Relaxed crystal structures

ScNbF7 (I4/mmm), relaxed in r2SCAN+rVV10:
{"group": "I4/mmm", "cell": {"a": 7.604, "c": 8.028}, "sites": [["Sc", "4d", 0, 0.5, 0.25], ["Nb", "4e", 0, 0, 0.155], ["F", "4c", 0, 0.5, 0], ["F", "8h", 0.1566, 0.1566, 0], ["F", "16n", 0, 0.2347, 0.2776]]}

ScNbF7 (Imma), relaxed in r2SCAN+rVV10:
{"group": "Imma", "cell": {"a": 7.623, "b": 11.7, "c": 6.487}, "sites": [["Sc", "4c", 0.25, 0.25, 0.25], ["Nb", "4b", 0, 0, 0.5], ["F", "4e", 0, 0.25, 0.1515], ["F", "8h", 0, 0.4691, 0.7829], ["F", "16j", 0.1814, 0.3731, 0.4527]]}

ScNbF7 (Cmmm), relaxed in r2SCAN+rVV10:
{"group": "Cmmm", "cell": {"a": 10.246, "b": 7.447, "c": 7.359}, "sites": [["Sc", "4f", 0.25, 0.25, 0.5], ["Nb", "4k", 0, 0, 0.1678], ["F", "16r", 0.1218, 0.1685, 0.3099], ["F", "4g", 0.1634, 0, 0], ["F", "4i", 0, 0.2239, 0], ["F", "4h", 0.3237, 0, 0.5]]}

ScNbF7 (P42/mnm), relaxed in r2SCAN+rVV10:
{"group": "P4_2/mnm", "cell": {"a": 7.904, "c": 8.103}, "sites": [["Nb", "4f", 0.1814, 0.1814, 0], ["Sc", "4g", 0.3201, 0.6799, 0], ["F", "2a", 0, 0, 0], ["F", "2b", 0, 0, 0.5], ["F", "8j", 0.1803, 0.1803, 0.2497], ["F", "8i", 0.9425, 0.2893, 0], ["F", "8i", 0.207, 0.4321, 0]]}

ScNbF7 (Fmmm), relaxed in r2SCAN+rVV10:
{"group": "Fmmm", "cell": {"a": 7.815, "b": 15.023, "c": 8.123}, "sites": [["Nb", "8i", 0, 0, 0.1526], ["Sc", "8c", 0, 0.25, 0.25], ["F", "8d", 0.25, 0, 0.25], ["F", "8f", 0.25, 0.25, 0.25], ["F", "8h", 0, 0.2458, 0], ["F", "16m", 0, 0.1144, 0.2828], ["F", "16o", 0.1492, 0.0803, 0]]}

ScNbF7 (P21), relaxed in r2SCAN+rVV10:
{"group": "P2_1", "cell": {"a": 5.431, "b": 5.546, "c": 7.724, "beta": 102.45}, "sites": [["Nb", "2a", 0.1574, 0.25, 0.1927], ["Sc", "2a", 0.684, 0.7441, 0.2728], ["F", "2a", 0.362, 0.2818, -0.0054], ["F", "2a", 0.2799, 0.2688, 0.4635], ["F", "2a", 0.976, -0.023, 0.3017], ["F", "2a", 0.8768, 0.4337, 0.2906], ["F", "2a", 0.4578, 0.0277, 0.2599], ["F", "2a", 0.3475, 0.57, 0.2423], ["F", "2a", 1.0485, -0.0325, 0.0055]]}

ScNbF7 (C2/m), relaxed in r2SCAN+rVV10:
{"group": "C2/m", "cell": {"a": 7.876, "b": 7.951, "c": 7.815, "beta": 102.43}, "sites": [["Nb", "4i", 0.1754, 0, 0.1909], ["Sc", "4i", 0.702, 0, 0.2762], ["F", "4i", 0.2491, 0, 0.4631], ["F", "4i", 0.4474, 0, 0.2717], ["F", "4i", 0.2933, 0, 0.9789], ["F", "4i", 0.9595, 0, 0.293], ["F", "8j", 0.2184, 0.2473, 0.2586], ["F", "4g", 0, 0.1433, 0]]}

ScNbF7 (Fmmm), relaxed in r2SCAN+rVV10:
{"group": "Fmmm", "cell": {"a": 7.838, "b": 7.996, "c": 18.851}, "sites": [["Nb", "8i", 0, 0, 0.0708], ["Sc", "8d", 0.25, 0, 0.25], ["F", "8g", 0.2009, 0, 0], ["F", "16m", 0, 0.2326, 0.0785], ["F", "16n", 0.1879, 0, 0.1459], ["F", "8f", 0.25, 0.25, 0.25], ["F", "8i", 0, 0, 0.272]]}

ScZrF7 (P21), relaxed in r2SCAN+rVV10:
{"group": "P2_1", "cell": {"a": 5.695, "b": 5.417, "c": 7.832, "beta": 101.48}, "sites": [["Zr", "2a", 0.1631, 0.25, 0.1915], ["Sc", "2a", 0.6943, 0.7415, 0.2725], ["F", "2a", 0.3658, 0.2587, -0.0103], ["F", "2a", 0.2381, 0.2558, 0.4696], ["F", "2a", -0.006, -0.0602, 0.2818], ["F", "2a", 0.8659, 0.4131, 0.2629], ["F", "2a", 0.4538, 0.0177, 0.264], ["F", "2a", 0.4025, 0.5301, 0.2712], ["F", "2a", 0.9569, 0.0717, -0.0213]]}

ScZrF7 (I4/mmm), relaxed in r2SCAN+rVV10:
{"group": "I4/mmm", "cell": {"a": 7.73, "c": 8.08}, "sites": [["Sc", "4d", 0, 0.5, 0.25], ["Zr", "4e", 0, 0, 0.18], ["F", "4c", 0, 0.5, 0], ["F", "8h", 0.1474, 0.1474, 0], ["F", "16n", 0, 0.2403, 0.2894]]}

ScNbF7 (I4/mmm), relaxed in HSE06+D3:
{"group": "I4/mmm", "cell": {"a": 7.6, "c": 8.023}, "sites": [["Sc", "4d", 0, 0.5, 0.25], ["Nb", "4e", 0, 0, 0.1542], ["F", "4c", 0, 0.5, 0], ["F", "8h", 0.1554, 0.1554, 0], ["F", "16n", 0, 0.2344, 0.2764]]}

ScNbF7 (P21), relaxed in HSE06+D3:
{"group": "P2_1", "cell": {"a": 5.749, "b": 5.198, "c": 7.714, "beta": 101.37}, "sites": [["Nb", "2a", 0.1622, 0.25, 0.19], ["Sc", "2a", 0.697, 0.7405, 0.274], ["F", "2a", 0.3547, 0.2527, -0.0078], ["F", "2a", 0.2213, 0.2663, 0.4642], ["F", "2a", 0.0041, -0.0652, 0.2792], ["F", "2a", 0.8555, 0.3951, 0.2517], ["F", "2a", 0.4527, 0.0176, 0.2714], ["F", "2a", 0.4141, 0.5197, 0.2722], ["F", "2a", 0.9421, 0.0806, -0.0275]]}

ScNbF7 (Imma), relaxed in HSE06+D3:
{"group": "Imma", "cell": {"a": 7.654, "b": 11.624, "c": 6.625}, "sites": [["Sc", "4c", 0.25, 0.25, 0.25], ["Nb", "4b", 0, 0, 0.5], ["F", "4e", 0, 0.25, 0.1563], ["F", "8h", 0, 0.4635, 0.7736], ["F", "16j", 0.1811, 0.374, 0.4476]]}

ScNbF7 (Imm2), relaxed in r2SCAN+rVV10:
{"group": "Imm2", "cell": {"a": 5.788, "b": 15.343, "c": 5.488}, "sites": [["Nb", "4d", 0, 0.1046, 0], ["Sc", "4d", 0, 0.3687, 0.002], ["F", "4d", 0, 0.2363, 0.014], ["F", "2a", 0, 0, 0.2572], ["F", "4c", 0.2083, 0, 0.8993], ["F", "2b", 0, 0.5, 0.0033], ["F", "8e", 0.2707, 0.1318, 0.2264], ["F", "8e", 0.2326, 0.1441, 0.7341]]}

ScZrF7 (Imm2), relaxed in r2SCAN+rVV10:
{"group": "Imm2", "cell": {"a": 5.711, "b": 15.529, "c": 5.661}, "sites": [["Zr", "4d", 0, 0.1052, 0], ["Sc", "4d", 0, 0.3693, 0.0004], ["F", "4d", 0, 0.2403, 0.006], ["F", "2a", 0, 0, 0.2562], ["F", "4c", 0.2149, 0, 0.9], ["F", "2b", 0, 0.5, -0.0085], ["F", "8e", 0.2638, 0.1348, 0.2327], ["F", "8e", 0.2347, 0.142, 0.7311]]}
